Relaxed surfaces of Hf4C3S (P63/mmc)

Miller indices refer to the conventional cell with roughly a = 3.3 Å, c = 22.6 Å. A slab's termination, or an adsorbate's site, needn't be the most stable one. Unless it was free, the lattice is the bulk crystal's, which may come from another functional.

A (0001) slab (12 C, 16 Hf and 4 S atoms), relaxed in r2SCAN:
32
Lattice="3.3404 0 0 0 5.7857 0 0 0 37.6839" pbc="T T F"
S 1.67 1.041 7.615
Hf 0 0.021 9.27
Hf 1.67 2.854 9.33
C 1.67 4.821 10.448
C 0 1.923 10.453
Hf 1.67 0.947 11.908
Hf 0 3.869 11.892
C 1.67 2.889 13.153
C 0 5.782 13.16
Hf 0 1.924 14.456
Hf 1.67 4.815 14.458
C 1.67 0.961 15.873
C 0 3.85 15.871
Hf 1.67 2.888 16.996
Hf 0 5.779 16.998
S 0 1.923 18.843
S 1.67 4.815 18.841
Hf 1.67 2.886 20.686
Hf 0 5.781 20.687
C 1.67 0.957 21.813
C 0 3.854 21.811
Hf 0 1.922 23.226
Hf 1.67 4.817 23.228
C 1.67 2.889 24.524
C 0 5.782 24.531
Hf 1.67 0.976 25.792
Hf 0 3.84 25.776
C 0 1.928 27.236
C 1.67 4.815 27.231
Hf 1.67 2.914 28.414
Hf 0 5.747 28.354
S 0 3.934 30.069

A (0001) slab (6 C, 8 Hf and 2 S atoms), relaxed in r2SCAN with the first 9 atoms held:
16
Lattice="3.3404 0 0 -1.6702 2.8929 0 0 0 35.8365" pbc="T T F"
Hf 1.67 0.964 12.596
C 0 1.929 14.029
Hf 0 0 15.147
S 1.67 0.964 16.994
Hf 0 0 18.842
C 0 1.929 19.96
Hf 1.67 0.964 21.393
C 0 0 22.665
Hf 0 1.929 23.938
Hf 0 0 7.485
C 1.67 0.964 8.576
Hf 0 1.929 10.05
C 0 0 11.308
C 1.67 0.964 25.311
Hf 0 0 26.596
S 0 1.929 28.197
